Relaxed surfaces of MgIn2S4 (Fd-3m)

Miller indices refer to the conventional cell with roughly a = 10.8 Å. A slab's termination, or an adsorbate's site, needn't be the most stable one. Unless it was free, the lattice is the bulk crystal's, which may come from another functional.

A (100) slab (16 In, 8 Mg and 32 S atoms), relaxed in r2SCAN+rVV10 with the first 28 atoms held:
56
Lattice="10.7641 0 0 0 10.7641 0 0 0 23.8329" pbc="T T F"
Mg 6.728 4.037 9.861
Mg 1.346 9.419 9.861
S 2.617 2.765 11.132
S 0.074 5.308 11.132
S 7.999 8.147 11.132
S 5.456 10.69 11.132
In 8.073 0 11.207
In 0 2.691 11.207
In 2.691 5.382 11.207
In 5.382 8.073 11.207
S 10.69 0.074 11.281
S 8.147 2.617 11.281
S 5.308 5.456 11.281
S 2.765 7.999 11.281
Mg 4.037 1.346 12.552
Mg 9.419 6.728 12.552
S 8.147 0.074 13.823
S 10.69 2.617 13.823
S 2.765 5.456 13.823
S 5.308 7.999 13.823
In 0 0 13.898
In 8.073 2.691 13.898
In 5.382 5.382 13.898
In 2.691 8.073 13.898
S 5.456 2.765 13.972
S 7.999 5.308 13.972
S 0.074 8.147 13.972
S 2.617 10.69 13.972
S 2.641 0.157 8.24
S 5.223 2.738 8.241
S 7.632 5.62 8.162
S 10.524 8.509 8.164
Mg 10.21 0.339 8.307
Mg 5.044 5.933 8.308
S 0.085 2.71 8.489
S 2.672 5.295 8.489
In 10.623 5.526 8.533
S 5.406 8.319 8.494
S 7.826 10.737 8.493
In 8.022 8.121 8.649
In 5.162 0.217 8.69
In 2.694 2.686 8.652
Mg 1.348 4.035 15.486
Mg 6.731 9.417 15.488
In 2.733 0.048 16.498
In 5.335 2.649 16.498
S 7.948 2.815 16.546
S 5.502 5.264 16.544
In 8.117 5.429 16.498
In 10.717 8.03 16.498
S 2.567 8.198 16.546
S 0.118 10.645 16.544
S 5.267 0.115 16.86
S 2.804 2.578 16.873
S 10.65 5.496 16.863
S 8.187 7.96 16.873
